Relaxed surfaces of Ge3Se4 (C2/m)

Miller indices refer to the conventional cell with roughly a = 14.6 Å, b = 3.8 Å, c = 6.6 Å, beta = 116.0°. A slab's termination, or an adsorbate's site, needn't be the most stable one. Unless it was free, the lattice is the bulk crystal's, which may come from another functional.

A (110) slab (12 Ge and 16 Se atoms), relaxed in r2SCAN+rVV10 with the first 10 atoms held:
28
Lattice="6.5509 0 0 -3.167 6.7238 0 0 0 27.3691" pbc="T T F"
Se 1.185 3.097 11.44
Ge 3.384 4.642 11.888
Se -0.968 6.187 12.335
Ge 0.185 1.163 12.828
Se 4.405 2.557 13.231
Se 2.363 5.686 14.138
Ge 3.199 0.355 14.541
Se 1.185 2.055 15.034
Ge 3.384 3.601 15.481
Se -0.968 5.146 15.929
Se 5.718 0.497 6.99
Ge 3.281 2.3 7.318
Se 1.008 3.88 7.362
Ge 2.46 5.399 8.485
Se 2.232 0.533 8.748
Ge 0.137 1.988 8.954
Se 4.225 3.807 9.206
Se 2.206 6.572 10.616
Ge 3.075 1.425 10.922
Ge 0.309 0.093 16.447
Se 4.562 1.67 16.753
Se 2.543 4.436 18.163
Ge 0.08 6.254 18.415
Se 1.152 0.985 18.621
Ge 4.308 2.844 18.884
Se -0.791 4.362 20.007
Ge 3.486 5.942 20.051
Se 4.216 1.021 20.38

A (20-1) slab (9 Ge and 12 Se atoms), relaxed in r2SCAN+rVV10:
21
Lattice="3.7416 0 0 1.8708 7.2911 0 0 0 28.8261" pbc="T T F"
Se 3.738 6.338 6.92
Ge 1.869 4.081 7.282
Se 3.739 2.288 7.47
Ge 1.867 7.107 8.443
Se 1.87 4.681 9.755
Ge 3.741 2.845 10.049
Se 1.87 0.937 10.352
Se 3.741 3.241 12.756
Ge 1.871 1.166 12.999
Se 1.87 6.696 13.173
Ge 1.871 4.251 14.413
Se 1.872 1.805 15.653
Ge 3.742 0.044 15.827
Se 3.742 5.261 16.07
Se 3.742 0.273 18.474
Ge 3.742 5.657 18.777
Se 1.871 3.82 19.071
Ge 1.874 1.394 20.383
Se 3.744 6.213 21.356
Ge 1.873 4.42 21.545
Se 3.745 2.163 21.906

A (51-2) slab (15 Ge and 20 Se atoms), relaxed in r2SCAN+rVV10 with the first 12 atoms held:
35
Lattice="7.5273 0 0 -1.0851 9.8862 0 0 0 24.4169" pbc="T T F"
Se 6.088 4.132 11.011
Ge 3.46 9.681 11.085
Se 2.333 5.181 11.204
Ge 0.93 2.934 11.626
Se 7.054 0.688 12.049
Se 3.299 1.737 12.242
Ge 4.842 6.073 12.168
Se -0.509 7.066 13.138
Ge 5.475 2.73 13.212
Se 3.263 8.115 13.332
Ge 1.86 5.869 13.754
Se 0.456 3.622 14.176
Se 6.102 8.448 6.427
Se 3.86 5.354 7.483
Ge 1.973 9.697 7.495
Se 0.103 5.074 7.782
Ge 5.818 6.651 7.971
Ge 5.965 9.797 8.383
Se 1.35 1.403 8.522
Se 5.048 1.228 8.562
Ge 2.007 6.049 8.904
Se 1.565 8.273 9.498
Se 5.647 7.942 9.956
Ge 3.897 3.185 10.161
Ge 5.762 9.213 14.098
Se 4.211 4.764 14.305
Se 1.5 0.141 15.187
Ge 6.423 5.8 15.299
Se 5.421 1.302 15.507
Ge 3.024 8.636 15.814
Ge 0.137 1.993 16.086
Se 1.458 6.579 16.296
Se 5.275 7.57 16.687
Ge 0.047 8.542 17.231
Se 0.612 2.851 18.03

A (401) slab (15 Ge and 20 Se atoms), relaxed in r2SCAN+rVV10 with the first 12 atoms held:
35
Lattice="3.7416 0 0 1.8708 17.5039 0 0 0 26.2061" pbc="T T F"
Ge 1.871 7.926 11.103
Se 3.742 13.628 11.784
Ge 1.871 0.762 11.895
Se 1.871 5.401 12.005
Ge 3.742 11.103 12.686
Se 1.871 16.716 13.032
Se 3.742 8.401 13.174
Ge 1.871 14.014 13.52
Se 1.871 2.213 14.201
Ge 1.871 6.851 14.312
Se 1.871 11.489 14.422
Ge 3.742 17.192 15.103
Se 3.733 1.254 6.929
Ge 3.765 6.2 7.124
Se 1.893 4.669 7.825
Ge 1.873 16.429 7.828
Se 4.335 13.028 8.206
Ge 1.866 1.786 8.6
Se 3.753 7.574 9.328
Se 3.743 16.794 9.548
Ge 2.475 12.785 9.729
Ge 3.743 4.952 10.31
Se 2.145 10.608 10.742
Se 3.736 2.219 10.837
Se 3.748 5.229 15.261
Se 3.48 14.527 15.451
Ge 3.728 2.486 16.111
Ge 3.105 12.348 16.488
Se 1.878 8.303 16.554
Se 3.731 0.058 16.788
Ge 1.873 5.454 17.349
Se 1.863 2.998 17.844
Se 4.985 12.07 17.997
Ge 3.748 8.485 18.26
Se 3.749 6.051 18.965

A (311) slab (15 Ge and 20 Se atoms), relaxed in r2SCAN+rVV10:
35
Lattice="7.5442 0 0 0.0335 9.1235 0 0 0 23.8827" pbc="T T F"
Se 1.515 0.836 6.868
Se 5.52 0.216 6.985
Se 6.072 3.751 7.023
Ge 3.895 2.172 7.331
Ge 5.416 6.87 7.333
Se 2.06 4.508 7.713
Ge 0.444 2.763 7.861
Se 7.468 7.181 9.082
Se 3.791 7.152 9.215
Ge 1.717 0.01 9.269
Ge 5.742 9.099 9.605
Ge 3.527 4.622 9.748
Se 3.816 1.994 9.894
Se 7.535 1.923 10.084
Se 5.727 4.892 11.541
Se 1.981 4.924 11.618
Ge 7.445 6.728 11.593
Ge 2.011 2.239 11.941
Ge 4.154 6.873 12.289
Se 2.074 8.677 12.265
Se 5.872 8.709 12.342
Se 4.03 2.554 13.798
Se 0.205 2.484 13.988
Ge 0.527 8.979 14.135
Ge 5.856 4.502 14.277
Ge 2.304 4.468 14.614
Se 0.264 6.449 14.668
Se 4.131 6.42 14.801
Ge 3.577 1.714 16.022
Se 1.995 9.093 16.169
Ge 0.126 2.305 16.551
Ge 6.183 6.731 16.55
Se 5.493 0.726 16.859
Se 6.045 4.262 16.898
Se 2.506 3.641 17.014

A (221) slab (21 Ge and 28 Se atoms), relaxed in r2SCAN+rVV10 with the first 18 atoms held:
49
Lattice="7.4323 0 0 -2.7912 12.8109 0 0 0 25.2126" pbc="T T F"
Se 3.229 8.213 10.638
Ge -1.949 9.781 10.6
Se 0.447 10.972 10.765
Se 4.16 11.829 11.448
Ge 1.915 0.21 11.612
Se 4.169 1.777 11.575
Ge 0.908 8.556 11.938
Se 0.438 2.525 12.301
Ge 2.692 4.092 12.263
Se 5.088 5.284 12.428
Se 1.369 6.14 13.11
Se -1.414 8.9 13.237
Ge 3.765 7.332 13.275
Ge 5.549 2.868 13.6
Ge 4.541 11.215 13.925
Se 2.287 9.647 13.963
Se -0.495 12.406 14.09
Se 6.009 0.452 14.773
Se 1.406 9.678 7.088
Ge -0.943 8.378 7.186
Ge -2.589 12.551 7.194
Se 3.607 6.604 7.306
Se 5.381 0.309 8.166
Se 5.021 10.201 8.151
Ge 0.5 11.677 8.329
Ge 2.108 7.877 8.524
Se 6.013 3.795 8.913
Se 1.263 1.146 8.957
Ge 3.778 2.634 9.141
Se -0.121 7.288 9.354
Ge 4.583 5.848 9.717
Se 2.37 4.599 9.866
Ge 6.573 1.69 10.178
Ge 1.033 1.569 15.01
Se 3.309 3.095 14.968
Ge -0.216 9.586 15.336
Se 4.055 6.757 15.741
Ge 1.787 5.617 15.758
Ge 2.989 8.978 16.243
Se 6.519 4.131 16.529
Se 5.203 10.132 16.603
Se 0.796 7.831 16.827
Ge 4.324 3.325 17.12
Ge 6.083 0.069 17.16
Se 0.933 0.751 17.63
Se 2.13 10.869 17.659
Se 2.579 4.439 18.324
Se 4.53 1.363 18.411
Ge 0.335 3.112 18.527

A (112) slab (15 Ge and 20 Se atoms), relaxed in r2SCAN+rVV10 with the first 13 atoms held:
35
Lattice="7.4323 0 0 0.9078 9.904 0 0 0 24.0811" pbc="T T F"
Se 3.238 0.333 10.222
Ge 5.549 5.827 10.301
Se 6.951 1.417 10.38
Ge 1.75 9.125 10.68
Se 3.227 6.778 11.251
Se 6.928 7.789 11.501
Ge 0.973 5.443 12.073
Se 2.296 3.247 12.372
Se 6.009 4.33 12.531
Ge 4.607 8.74 12.451
Ge 7.332 2.134 12.83
Se 2.285 9.691 13.402
Se 5.079 0.799 13.652
Se 4.423 0.714 6.72
Se 0.332 2.374 7.011
Se 5.327 7.059 8.007
Se 1.875 8.538 7.966
Ge 5.777 2.116 8.159
Ge 4.225 9.116 8.183
Ge 2.753 6.268 8.683
Se 4.361 3.797 8.988
Ge 1.494 2.719 9.295
Se 7.881 5.084 9.459
Ge 7.435 8.359 14.243
Se 1.336 6.184 14.492
Ge 2.7 1.885 14.565
Se 4.969 7.232 14.574
Ge 6.229 5.014 14.933
Se 0.486 2.602 15.561
Se 3.907 3.743 15.849
Ge 5.345 1.182 16.276
Ge 1.686 4.589 16.501
Se 7.532 8.92 16.717
Se 3.058 0.273 16.779
Ge 5.171 8.027 16.98

A (51-3) slab (18 Ge and 24 Se atoms), relaxed in r2SCAN+rVV10 with the first 16 atoms held:
42
Lattice="7.5273 0 0 1.7925 11.663 0 0 0 25.6049" pbc="T T F"
Ge 7.268 7.157 10.935
Ge 2.982 1.362 11.063
Se 5.091 8.449 11.442
Se 0.473 2.607 11.482
Ge 0 0 11.901
Se 8.846 9.056 12.32
Se 4.228 3.214 12.359
Ge 6.338 10.301 12.738
Ge 2.052 4.506 12.867
Se 4.161 11.592 13.245
Se 7.071 5.751 13.285
Ge 6.597 3.144 13.704
Se 6.124 0.537 14.123
Se 3.299 6.358 14.163
Ge 3.615 1.781 14.541
Ge 8.65 7.65 14.67
Se 1.903 5.296 6.985
Ge 7.21 6.528 7.236
Se 3.924 8.316 7.781
Ge 3.95 5.935 8.371
Se 7.801 8.613 8.641
Se 3.031 2.564 8.857
Se 6.537 4.914 9.062
Ge 1.398 4.247 9.208
Ge 5.495 9.809 9.333
Se 3.093 11.242 9.659
Ge 2.506 8.812 9.857
Se 2.55 6.011 10.526
Se 5.142 0.059 10.592
Se 1.455 3.084 15.013
Se 5.84 8.796 15.079
Ge 5.884 5.995 15.748
Se 5.297 3.565 15.946
Ge 2.895 4.998 16.272
Ge 6.992 10.56 16.397
Se 1.853 9.893 16.543
Se 3.567 0.58 16.748
Se 8.116 6.194 16.964
Ge 4.439 8.872 17.234
Se 4.466 6.49 17.824
Ge 8.707 8.279 18.369
Se 6.487 9.511 18.619

A (001) slab (9 Ge and 12 Se atoms), relaxed in r2SCAN+rVV10 with the first 10 atoms held:
21
Lattice="3.7416 0 0 1.8708 7.193 0 0 0 30.0911" pbc="T T F"
Ge 1.871 1.528 11.378
Se 1.871 3.857 12.832
Ge 3.742 5.769 13.031
Se 3.742 0.488 13.231
Ge 3.742 2.816 14.685
Se 3.742 5.293 15.714
Se 1.871 1.936 16.23
Ge 1.871 4.412 17.259
Se 1.871 6.741 18.714
Ge 1.871 1.46 18.913
Se 1.871 1.231 7.002
Se 1.871 4.726 7.256
Ge 3.742 2.925 7.616
Ge 1.871 6.888 8.596
Se 3.742 2.681 10.047
Se 3.742 6.323 10.287
Se 3.742 3.346 19.132
Ge 3.742 5.641 20.549
Se 1.871 0.967 21.623
Se 1.871 4.943 22.162
Ge 3.742 0.066 23.103

A (40-1) slab (12 Ge and 16 Se atoms), relaxed in r2SCAN+rVV10 with the first 11 atoms held:
28
Lattice="3.7416 0 0 1.8708 11.8495 0 0 0 28.0316" pbc="T T F"
Ge 3.742 10.717 11.359
Se 3.742 0.833 12.169
Se 3.742 6.389 12.443
Ge 1.871 8.354 13.252
Se 3.742 9.993 13.941
Ge 1.871 0.865 14.091
Se 1.871 3.585 14.241
Ge 3.742 5.225 14.929
Se 1.871 7.19 15.739
Se 3.742 0.896 16.013
Ge 1.871 2.861 16.823
Ge 3.742 0.18 6.842
Se 3.742 2.781 6.964
Ge 1.871 4.331 7.845
Se 3.742 11.675 8.485
Se 3.742 6.433 8.712
Ge 3.742 1.979 9.752
Se 1.871 3.654 10.316
Ge 1.871 6.456 10.436
Se 1.871 9.057 10.665
Se 3.742 4.444 17.464
Ge 3.742 7.548 17.656
Se 3.742 10.097 17.763
Ge 3.742 0.12 18.655
Se 1.871 1.795 19.194
Se 1.871 7.289 19.42
Ge 3.742 9.389 20.165
Se 1.871 10.944 20.984

A (100) slab (6 Ge and 8 Se atoms), relaxed in r2SCAN+rVV10 with the first 7 atoms held:
14
Lattice="3.7416 0 0 0 6.5509 0 0 0 25.2079" pbc="T T F"
Se 1.871 1.238 10.171
Se 0 4.569 10.191
Ge 0 0.217 11.8
Se 0 2.416 13.408
Se 1.871 5.747 13.428
Ge 1.871 3.416 14.879
Ge 0 0.402 15.178
Se 1.871 5.679 7.083
Se 0 2.424 7.194
Ge 0 0.177 8.467
Ge 1.871 3.604 8.583
Se 1.871 1.353 16.732
Se 0 4.583 17.055
Ge 1.871 3.424 18.275

A (10-1) slab (12 Ge and 16 Se atoms), relaxed in r2SCAN+rVV10 with the first 12 atoms held:
28
Lattice="3.7416 0 0 0 12.9183 0 0 0 27.92" pbc="T T F"
Ge 0 12.808 11.273
Ge 0 9.427 11.402
Se 1.871 1.501 12.322
Se 1.871 7.94 12.376
Se 0 11.163 13.445
Se 0 4.683 13.5
Ge 1.871 9.676 14.42
Ge 1.871 6.294 14.548
Ge 1.871 2.913 14.677
Se 0 7.906 15.597
Se 0 1.425 15.651
Se 1.871 4.649 16.72
Se 0 4.01 6.906
Ge 1.871 3.164 8.302
Ge 1.871 6.634 8.25
Se 0 8.093 9
Se 0 1.471 9.149
Se 1.871 4.771 10.166
Se 1.871 11.28 10.25
Ge 0 3.234 11.259
Se 1.871 11.062 16.759
Ge 0 3.103 17.62
Ge 0 9.355 17.814
Ge 0 12.781 17.89
Se 1.871 1.246 18.896
Se 1.871 7.945 18.878
Se 0 10.977 19.97
Ge 1.871 9.481 20.845
